Relaxed structures from a DFT study of the etch step (*Ge)2(*GeH)GeH + H2O(g) → (*Ge)(*GeH)GeH(OH) + *GeH (H2O breaking the Ge-Ge back bond) on Ge(100)-(2×1), with one H on each dimer atom

They can include metastable forms and reference structures, such as a clean host or a free molecule. Learned potentials proposed many of the starting structures, and made any amorphous part.

A slab (Ge56H24), relaxed in r2SCAN+rVV10 with the first 32 atoms held:
80
Lattice="11.3135 0 0 0 11.3135 0 0 0 25" pbc="T T F"
H 3.677 0.849 6.007
H 9.331 0.846 6
H 4.808 1.98 6.007
H 10.467 1.982 6
H 0.846 3.674 6
H 6.505 3.677 6.007
H 1.982 4.811 6
H 7.637 4.808 6.007
H 3.674 6.503 6
H 9.334 6.505 6.007
H 4.811 7.639 6
H 10.465 7.637 6.007
H 0.849 9.334 6.007
H 6.503 9.331 6
H 1.98 10.465 6.007
H 7.639 10.467 6
Ge 2.828 0 6.937
Ge 8.485 0 6.937
Ge 0 2.828 6.937
Ge 5.657 2.828 6.937
Ge 2.828 5.657 6.937
Ge 8.485 5.657 6.937
Ge 0 8.485 6.937
Ge 5.657 8.485 6.937
Ge 1.414 1.414 8.352
Ge 7.071 1.414 8.352
Ge 4.243 4.243 8.352
Ge 9.899 4.243 8.352
Ge 1.414 7.071 8.352
Ge 7.071 7.071 8.352
Ge 4.243 9.899 8.352
Ge 9.899 9.899 8.352
Ge 11.291 0.022 9.758
Ge 8.507 2.806 9.758
Ge 2.806 2.851 9.758
Ge 0.022 5.635 9.758
Ge 5.635 5.679 9.758
Ge 2.851 8.463 9.758
Ge 8.463 8.507 9.758
Ge 5.679 11.291 9.758
Ge 4.242 1.414 11.083
Ge 7.071 4.242 11.083
Ge 9.899 7.071 11.083
Ge 1.414 9.899 11.083
Ge 9.899 1.414 11.254
Ge 1.414 4.243 11.254
Ge 4.242 7.071 11.254
Ge 7.071 9.899 11.254
Ge 2.828 0 12.444
Ge 5.657 2.828 12.444
Ge 8.485 5.657 12.444
Ge 0 8.485 12.444
Ge 8.485 0 12.713
Ge 0 2.828 12.713
Ge 2.828 5.657 12.713
Ge 5.657 8.485 12.713
Ge 1.497 1.331 14.001
Ge 6.988 1.497 14.002
Ge 4.326 4.159 14.002
Ge 9.816 4.326 14.001
Ge 7.154 6.988 14.001
Ge 1.331 7.154 14.002
Ge 9.982 9.816 14.001
Ge 4.159 9.982 14.002
Ge 5.125 0.531 15.26
Ge 3.36 2.297 15.26
Ge 7.953 3.36 15.26
Ge 6.188 5.125 15.261
Ge 10.782 6.188 15.26
Ge 9.016 7.953 15.26
Ge 2.296 9.017 15.261
Ge 0.531 10.782 15.26
H 5.502 0.154 16.703
H 2.983 2.673 16.703
H 8.332 2.982 16.702
H 5.811 5.502 16.704
H 11.159 5.811 16.703
H 8.639 8.331 16.703
H 2.674 8.639 16.703
H 0.153 11.16 16.703

A slab (Ge56H26O), relaxed in r2SCAN+rVV10 with the first 32 atoms held:
83
Lattice="11.3135 0 0 0 11.3135 0 0 0 25" pbc="T T F"
H 3.677 0.849 6.007
H 9.331 0.846 6
H 4.808 1.98 6.007
H 10.467 1.982 6
H 0.846 3.674 6
H 6.505 3.677 6.007
H 1.982 4.811 6
H 7.637 4.808 6.007
H 3.674 6.503 6
H 9.334 6.505 6.007
H 4.811 7.639 6
H 10.465 7.637 6.007
H 0.849 9.334 6.007
H 6.503 9.331 6
H 1.98 10.465 6.007
H 7.639 10.467 6
Ge 2.828 0 6.937
Ge 8.485 0 6.937
Ge 0 2.828 6.937
Ge 5.657 2.828 6.937
Ge 2.828 5.657 6.937
Ge 8.485 5.657 6.937
Ge 0 8.485 6.937
Ge 5.657 8.485 6.937
Ge 1.414 1.414 8.352
Ge 7.071 1.414 8.352
Ge 4.243 4.243 8.352
Ge 9.899 4.243 8.352
Ge 1.414 7.071 8.352
Ge 7.071 7.071 8.352
Ge 4.243 9.899 8.352
Ge 9.899 9.899 8.352
Ge 11.291 0.022 9.757
Ge 8.507 2.807 9.758
Ge 2.806 2.851 9.757
Ge 0.021 5.635 9.758
Ge 5.635 5.678 9.758
Ge 2.852 8.463 9.758
Ge 8.463 8.506 9.758
Ge 5.68 11.29 9.758
Ge 4.242 1.414 11.081
Ge 7.074 4.246 11.085
Ge 9.896 7.068 11.085
Ge 1.413 9.899 11.081
Ge 9.899 1.414 11.253
Ge 1.414 4.243 11.253
Ge 4.247 7.073 11.255
Ge 7.068 9.894 11.255
Ge 2.828 0 12.441
Ge 5.658 2.829 12.441
Ge -0.001 8.484 12.441
Ge 8.475 5.667 12.454
Ge 11.31 2.831 12.713
Ge 2.833 5.656 12.71
Ge 5.662 8.479 12.724
Ge 8.486 11.308 12.71
Ge 1.495 1.333 13.996
Ge 6.996 1.499 13.996
Ge 4.333 4.164 14.001
Ge 9.814 4.329 13.999
Ge 7.151 6.993 14.03
Ge 1.329 7.147 13.996
Ge 9.978 9.809 14.002
Ge 4.161 9.98 13.996
Ge 5.118 0.543 15.24
Ge 2.286 9.023 15.243
Ge 3.353 2.306 15.255
Ge 7.954 3.36 15.261
Ge 6.189 5.124 15.274
Ge 10.782 6.188 15.261
Ge 9.019 7.953 15.277
Ge 0.522 10.788 15.256
H 5.496 0.166 16.693
H 2.984 2.672 16.703
H 8.337 2.97 16.7
H 5.803 5.473 16.719
H 11.173 5.805 16.699
H 8.671 8.339 16.721
O 5.737 8.42 16.671
H 2.66 8.645 16.695
H 0.155 11.158 16.703
H 5.809 9.369 16.825
H 4.815 8.223 16.868

A slab (Ge56H26O), relaxed in r2SCAN+rVV10 with the first 32 atoms held:
83
Lattice="11.3135 0 0 0 11.3135 0 0 0 25" pbc="T T F"
H 3.677 0.849 6.007
H 9.331 0.846 6
H 4.808 1.98 6.007
H 10.467 1.982 6
H 0.846 3.674 6
H 6.505 3.677 6.007
H 1.982 4.811 6
H 7.637 4.808 6.007
H 3.674 6.503 6
H 9.334 6.505 6.007
H 4.811 7.639 6
H 10.465 7.637 6.007
H 0.849 9.334 6.007
H 6.503 9.331 6
H 1.98 10.465 6.007
H 7.639 10.467 6
Ge 2.828 0 6.937
Ge 8.485 0 6.937
Ge 0 2.828 6.937
Ge 5.657 2.828 6.937
Ge 2.828 5.657 6.937
Ge 8.485 5.657 6.937
Ge 0 8.485 6.937
Ge 5.657 8.485 6.937
Ge 1.414 1.414 8.352
Ge 7.071 1.414 8.352
Ge 4.243 4.243 8.352
Ge 9.899 4.243 8.352
Ge 1.414 7.071 8.352
Ge 7.071 7.071 8.352
Ge 4.243 9.899 8.352
Ge 9.899 9.899 8.352
Ge 11.291 0.024 9.758
Ge 8.507 2.808 9.758
Ge 2.804 2.851 9.757
Ge 0.02 5.635 9.758
Ge 5.637 5.678 9.759
Ge 2.852 8.463 9.757
Ge 8.463 8.505 9.758
Ge 5.679 11.29 9.757
Ge 4.242 1.413 11.079
Ge 7.073 4.244 11.087
Ge 9.897 7.069 11.087
Ge 1.414 9.9 11.08
Ge 9.899 1.417 11.255
Ge 1.411 4.242 11.254
Ge 4.245 7.07 11.253
Ge 7.072 9.897 11.253
Ge 2.828 0 12.443
Ge 5.656 2.825 12.44
Ge 0.002 8.486 12.44
Ge 8.488 5.654 12.458
Ge 8.484 0.001 12.709
Ge 11.31 2.832 12.721
Ge 2.826 5.658 12.708
Ge 5.658 8.483 12.717
Ge 1.497 1.33 14.001
Ge 6.988 1.497 13.998
Ge 4.32 4.157 13.992
Ge 9.819 4.328 14.026
Ge 7.155 6.988 14.015
Ge 1.327 7.15 13.997
Ge 9.985 9.822 13.995
Ge 4.158 9.981 14
Ge 5.126 0.53 15.256
Ge 3.36 2.296 15.258
Ge 7.95 3.352 15.269
Ge 6.18 5.115 15.255
Ge 10.795 6.188 15.282
Ge 9.032 7.955 15.256
Ge 2.296 9.012 15.255
Ge 0.534 10.78 15.259
H 5.507 0.151 16.698
H 2.985 2.678 16.7
H 8.304 2.945 16.709
H 5.763 5.485 16.694
H 11.208 5.834 16.715
H 8.654 8.375 16.694
H 2.675 8.634 16.698
H 0.153 11.157 16.701
O 8.549 5.646 17.783
H 8.303 6.572 17.884
H 7.763 5.158 18.045

A slab (Ge56H26O), relaxed in r2SCAN+rVV10 with the first 32 atoms held:
83
Lattice="11.3135 0 0 0 11.3135 0 0 0 25" pbc="T T F"
H 3.677 0.849 6.007
H 9.331 0.846 6
H 4.808 1.98 6.007
H 10.467 1.982 6
H 0.846 3.674 6
H 6.505 3.677 6.007
H 1.982 4.811 6
H 7.637 4.808 6.007
H 3.674 6.503 6
H 9.334 6.505 6.007
H 4.811 7.639 6
H 10.465 7.637 6.007
H 0.849 9.334 6.007
H 6.503 9.331 6
H 1.98 10.465 6.007
H 7.639 10.467 6
Ge 2.828 0 6.937
Ge 8.485 0 6.937
Ge 0 2.828 6.937
Ge 5.657 2.828 6.937
Ge 2.828 5.657 6.937
Ge 8.485 5.657 6.937
Ge 0 8.485 6.937
Ge 5.657 8.485 6.937
Ge 1.414 1.414 8.352
Ge 7.071 1.414 8.352
Ge 4.243 4.243 8.352
Ge 9.899 4.243 8.352
Ge 1.414 7.071 8.352
Ge 7.071 7.071 8.352
Ge 4.243 9.899 8.352
Ge 9.899 9.899 8.352
Ge 11.291 0.023 9.757
Ge 8.507 2.808 9.758
Ge 2.806 2.85 9.758
Ge 0.021 5.635 9.758
Ge 5.635 5.679 9.758
Ge 2.852 8.463 9.757
Ge 8.463 8.507 9.758
Ge 5.679 11.291 9.757
Ge 4.243 1.413 11.082
Ge 7.071 4.243 11.084
Ge 9.898 7.07 11.084
Ge 1.417 9.9 11.081
Ge 9.899 1.416 11.253
Ge 1.413 4.243 11.254
Ge 4.243 7.071 11.254
Ge 7.07 9.899 11.254
Ge 2.829 0 12.445
Ge 5.657 2.827 12.443
Ge 8.483 5.658 12.449
Ge 0.005 8.483 12.44
Ge 8.482 0.004 12.711
Ge -0.001 2.829 12.715
Ge 2.83 5.655 12.713
Ge 5.656 8.485 12.716
Ge 1.498 1.332 14.003
Ge 6.988 1.499 14.004
Ge 4.328 4.159 13.999
Ge 9.812 4.323 14.005
Ge 7.142 6.981 14.009
Ge 1.335 7.154 14.002
Ge 9.989 9.824 13.99
Ge 4.159 9.983 14.003
Ge 9.026 7.954 15.236
Ge 5.125 0.532 15.262
Ge 3.361 2.299 15.261
Ge 7.949 3.362 15.267
Ge 6.178 5.121 15.277
Ge 10.787 6.184 15.259
Ge 2.299 9.016 15.264
Ge 0.534 10.781 15.26
H 5.503 0.153 16.704
H 2.983 2.676 16.703
H 8.333 2.978 16.706
H 5.792 5.495 16.712
H 11.154 5.82 16.708
H 8.676 8.367 16.685
H 2.675 8.637 16.706
H 0.147 11.158 16.701
H 7.399 7.473 17.857
O 6.888 7.045 18.553
H 7.258 7.399 19.366

A slab (Ge56H26O), relaxed in r2SCAN+rVV10 with the first 32 atoms held:
83
Lattice="11.3135 0 0 0 11.3135 0 0 0 25" pbc="T T F"
H 3.677 0.849 6.007
H 9.331 0.846 6
H 4.808 1.98 6.007
H 10.467 1.982 6
H 0.846 3.674 6
H 6.505 3.677 6.007
H 1.982 4.811 6
H 7.637 4.808 6.007
H 3.674 6.503 6
H 9.334 6.505 6.007
H 4.811 7.639 6
H 10.465 7.637 6.007
H 0.849 9.334 6.007
H 6.503 9.331 6
H 1.98 10.465 6.007
H 7.639 10.467 6
Ge 2.828 0 6.937
Ge 8.485 0 6.937
Ge 0 2.828 6.937
Ge 5.657 2.828 6.937
Ge 2.828 5.657 6.937
Ge 8.485 5.657 6.937
Ge 0 8.485 6.937
Ge 5.657 8.485 6.937
Ge 1.414 1.414 8.352
Ge 7.071 1.414 8.352
Ge 4.243 4.243 8.352
Ge 9.899 4.243 8.352
Ge 1.414 7.071 8.352
Ge 7.071 7.071 8.352
Ge 4.243 9.899 8.352
Ge 9.899 9.899 8.352
Ge 11.292 0.021 9.758
Ge 2.807 2.85 9.758
Ge 8.508 2.805 9.757
Ge 0.023 5.634 9.756
Ge 5.634 5.68 9.758
Ge 2.85 8.464 9.758
Ge 8.462 8.508 9.758
Ge 5.678 11.292 9.758
Ge 4.239 1.41 11.084
Ge 7.071 4.242 11.08
Ge 9.901 7.071 11.08
Ge 1.417 9.902 11.085
Ge 9.899 1.414 11.253
Ge 1.414 4.243 11.253
Ge 4.245 7.076 11.254
Ge 7.066 9.897 11.255
Ge 5.655 2.827 12.44
Ge 8.487 5.656 12.44
Ge 0.001 8.486 12.442
Ge 2.838 11.303 12.453
Ge 8.48 0 12.71
Ge 0.002 2.826 12.712
Ge 2.826 5.663 12.71
Ge 5.651 8.491 12.723
Ge 1.499 1.329 13.997
Ge 6.981 1.494 14
Ge 4.316 4.157 13.994
Ge 9.819 4.324 13.997
Ge 7.154 6.992 13.992
Ge 1.336 7.161 14.004
Ge 9.984 9.823 13.997
Ge 4.161 9.977 14.029
Ge 6.194 5.114 15.235
Ge 9.025 7.948 15.245
Ge 5.122 0.533 15.269
Ge 3.357 2.297 15.259
Ge 7.959 3.351 15.256
Ge 10.789 6.184 15.256
Ge 2.296 9.018 15.278
Ge 0.532 10.783 15.26
H 5.502 0.192 16.72
H 2.978 2.684 16.7
H 8.325 2.979 16.704
H 5.811 5.503 16.685
H 11.157 5.812 16.703
H 5.576 7.593 16.733
H 8.651 8.324 16.697
H 2.643 8.638 16.724
O 5.573 8.554 16.653
H 0.145 11.17 16.698
H 6.427 8.819 17.01

A slab (Ge56H26O), relaxed in r2SCAN+rVV10 with the first 32 atoms held:
83
Lattice="11.3135 0 0 0 11.3135 0 0 0 25" pbc="T T F"
H 3.677 0.849 6.007
H 9.331 0.846 6
H 4.808 1.98 6.007
H 10.467 1.982 6
H 0.846 3.674 6
H 6.505 3.677 6.007
H 1.982 4.811 6
H 7.637 4.808 6.007
H 3.674 6.503 6
H 9.334 6.505 6.007
H 4.811 7.639 6
H 10.465 7.637 6.007
H 0.849 9.334 6.007
H 6.503 9.331 6
H 1.98 10.465 6.007
H 7.639 10.467 6
Ge 2.828 0 6.937
Ge 8.485 0 6.937
Ge 0 2.828 6.937
Ge 5.657 2.828 6.937
Ge 2.828 5.657 6.937
Ge 8.485 5.657 6.937
Ge 0 8.485 6.937
Ge 5.657 8.485 6.937
Ge 1.414 1.414 8.352
Ge 7.071 1.414 8.352
Ge 4.243 4.243 8.352
Ge 9.899 4.243 8.352
Ge 1.414 7.071 8.352
Ge 7.071 7.071 8.352
Ge 4.243 9.899 8.352
Ge 9.899 9.899 8.352
Ge 5.665 0.011 9.746
Ge 8.47 8.497 9.75
Ge 11.289 0.023 9.756
Ge 8.501 2.805 9.76
Ge 2.81 2.852 9.768
Ge 0.038 5.628 9.77
Ge 5.63 5.676 9.759
Ge 2.85 8.452 9.756
Ge 4.247 1.437 11.116
Ge 7.051 4.229 11.089
Ge 9.896 7.05 11.087
Ge 1.407 9.886 11.07
Ge 7.078 9.936 11.184
Ge 9.9 1.42 11.252
Ge 1.445 4.246 11.29
Ge 4.248 7.069 11.262
Ge 8.457 5.643 12.442
Ge 0.003 8.464 12.441
Ge 2.81 11.306 12.426
Ge 5.672 2.838 12.516
Ge 5.66 8.565 12.621
Ge 11.3 2.84 12.72
Ge 8.495 11.282 12.683
Ge 2.876 5.653 12.791
Ge 7.169 7.123 13.873
Ge 1.448 1.29 13.976
Ge 7.002 1.417 14
Ge 9.779 4.327 14.016
Ge 1.314 7.136 14.023
Ge 9.974 9.787 13.991
Ge 4.139 9.966 13.971
Ge 4.346 4.112 14.149
H 6.182 6.232 14.625
Ge 5.104 0.482 15.252
Ge 3.294 2.206 15.251
Ge 8.088 3.144 15.333
Ge 10.74 6.193 15.277
Ge 8.978 7.961 15.263
Ge 2.287 9.005 15.255
Ge 0.508 10.755 15.251
Ge 6.02 4.326 16.012
H 8.696 2.573 16.629
H 5.482 0.09 16.691
H 2.911 2.54 16.704
H 11.11 5.816 16.721
H 8.567 8.359 16.686
H 2.688 8.649 16.697
H 0.134 11.15 16.689
O 6.3 5.879 16.89
H 5.421 3.42 17.125
H 6.021 5.772 17.805

A slab (Ge56H26O), relaxed in r2SCAN+rVV10 with the first 32 atoms held:
83
Lattice="11.3135 0 0 0 11.3135 0 0 0 25" pbc="T T F"
H 3.677 0.849 6.007
H 9.331 0.846 6
H 4.808 1.98 6.007
H 10.467 1.982 6
H 0.846 3.674 6
H 6.505 3.677 6.007
H 1.982 4.811 6
H 7.637 4.808 6.007
H 3.674 6.503 6
H 9.334 6.505 6.007
H 4.811 7.639 6
H 10.465 7.637 6.007
H 0.849 9.334 6.007
H 6.503 9.331 6
H 1.98 10.465 6.007
H 7.639 10.467 6
Ge 2.828 0 6.937
Ge 8.485 0 6.937
Ge 0 2.828 6.937
Ge 5.657 2.828 6.937
Ge 2.828 5.657 6.937
Ge 8.485 5.657 6.937
Ge 0 8.485 6.937
Ge 5.657 8.485 6.937
Ge 1.414 1.414 8.352
Ge 7.071 1.414 8.352
Ge 4.243 4.243 8.352
Ge 9.899 4.243 8.352
Ge 1.414 7.071 8.352
Ge 7.071 7.071 8.352
Ge 4.243 9.899 8.352
Ge 9.899 9.899 8.352
Ge 2.817 2.843 9.75
Ge 11.303 5.649 9.746
Ge 11.291 0.025 9.756
Ge 8.508 2.812 9.76
Ge 5.637 5.683 9.759
Ge 2.862 8.464 9.756
Ge 8.461 8.503 9.768
Ge 5.685 11.276 9.77
Ge 4.263 1.417 11.088
Ge 7.084 4.262 11.089
Ge 9.876 7.066 11.116
Ge 1.428 9.907 11.07
Ge 1.377 4.236 11.184
Ge 9.893 1.413 11.252
Ge 4.244 7.066 11.262
Ge 7.067 9.868 11.29
Ge 5.671 2.857 12.443
Ge 0.007 8.504 12.426
Ge 2.85 11.31 12.441
Ge 8.475 5.642 12.516
Ge 2.748 5.653 12.621
Ge 8.473 0.014 12.72
Ge 0.031 2.818 12.683
Ge 5.66 8.438 12.791
Ge 4.19 4.145 13.873
Ge 1.526 1.339 13.991
Ge 6.986 1.534 14.016
Ge 9.896 4.311 13.999
Ge 1.347 7.174 13.971
Ge 10.023 9.865 13.976
Ge 4.177 9.999 14.023
Ge 7.2 6.967 14.149
H 5.078 5.131 14.629
Ge 5.12 0.574 15.277
Ge 3.352 2.335 15.263
Ge 8.17 3.225 15.333
Ge 10.831 6.209 15.252
Ge 9.107 8.019 15.25
Ge 2.308 9.026 15.255
Ge 0.558 10.805 15.251
Ge 6.989 5.293 16.013
H 8.743 2.618 16.629
H 5.496 0.204 16.722
H 2.954 2.746 16.686
H 11.223 5.83 16.691
H 8.773 8.402 16.703
H 2.663 8.625 16.697
H 0.164 11.179 16.689
O 5.439 5.009 16.894
H 7.897 5.893 17.123
H 5.537 5.316 17.801

A slab (Ge56H26O), relaxed in r2SCAN+rVV10 with the first 32 atoms held:
83
Lattice="11.3135 0 0 0 11.3135 0 0 0 25" pbc="T T F"
H 3.677 0.848 6.007
H 9.331 0.846 6
H 4.808 1.98 6.007
H 10.467 1.982 6
H 0.846 3.674 6
H 6.505 3.677 6.007
H 1.982 4.811 6
H 7.637 4.808 6.007
H 3.674 6.503 6
H 9.334 6.505 6.007
H 4.811 7.639 6
H 10.465 7.637 6.007
H 0.848 9.334 6.007
H 6.503 9.331 6
H 1.98 10.465 6.007
H 7.639 10.467 6
Ge 2.828 0 6.937
Ge 8.485 0 6.937
Ge 0 2.828 6.937
Ge 5.657 2.828 6.937
Ge 2.828 5.657 6.937
Ge 8.485 5.657 6.937
Ge 0 8.485 6.937
Ge 5.657 8.485 6.937
Ge 1.414 1.414 8.352
Ge 7.071 1.414 8.352
Ge 4.243 4.243 8.352
Ge 9.899 4.243 8.352
Ge 1.414 7.071 8.352
Ge 7.071 7.071 8.352
Ge 4.243 9.899 8.352
Ge 9.899 9.899 8.352
Ge 11.301 5.65 9.746
Ge 11.29 0.025 9.756
Ge 2.817 2.844 9.75
Ge 8.508 2.813 9.759
Ge 5.637 5.683 9.759
Ge 2.862 8.464 9.755
Ge 8.461 8.503 9.769
Ge 5.686 11.276 9.771
Ge 4.264 1.418 11.088
Ge 7.088 4.266 11.088
Ge 9.875 7.066 11.117
Ge 1.428 9.906 11.066
Ge 1.375 4.236 11.183
Ge 9.892 1.414 11.251
Ge 4.248 7.069 11.261
Ge 7.067 9.868 11.291
Ge 5.684 2.851 12.441
Ge 0.007 8.505 12.424
Ge 2.85 11.307 12.438
Ge 8.474 5.644 12.52
Ge 2.742 5.663 12.616
Ge 8.474 0.014 12.72
Ge 0.024 2.823 12.683
Ge 5.665 8.434 12.794
Ge 4.177 4.131 13.85
Ge 1.51 1.327 13.982
Ge 6.994 1.534 14.024
Ge 9.888 4.311 14.007
Ge 1.343 7.176 13.973
Ge 10.022 9.864 13.973
Ge 4.175 9.993 14.019
Ge 7.196 6.96 14.156
H 5.053 5.103 14.655
Ge 3.345 2.31 15.242
Ge 9.102 8.023 15.247
Ge 5.125 0.562 15.272
Ge 8.164 3.227 15.349
Ge 10.825 6.212 15.253
Ge 2.308 9.025 15.259
Ge 0.553 10.798 15.253
Ge 7.016 5.313 16.058
H 8.758 2.6 16.625
H 4.815 4.794 16.606
H 5.486 0.205 16.722
H 2.966 2.75 16.666
H 11.223 5.837 16.691
H 8.774 8.411 16.698
H 2.666 8.624 16.699
H 0.16 11.182 16.688
O 5.564 5.157 17.089
H 7.979 5.907 17.108
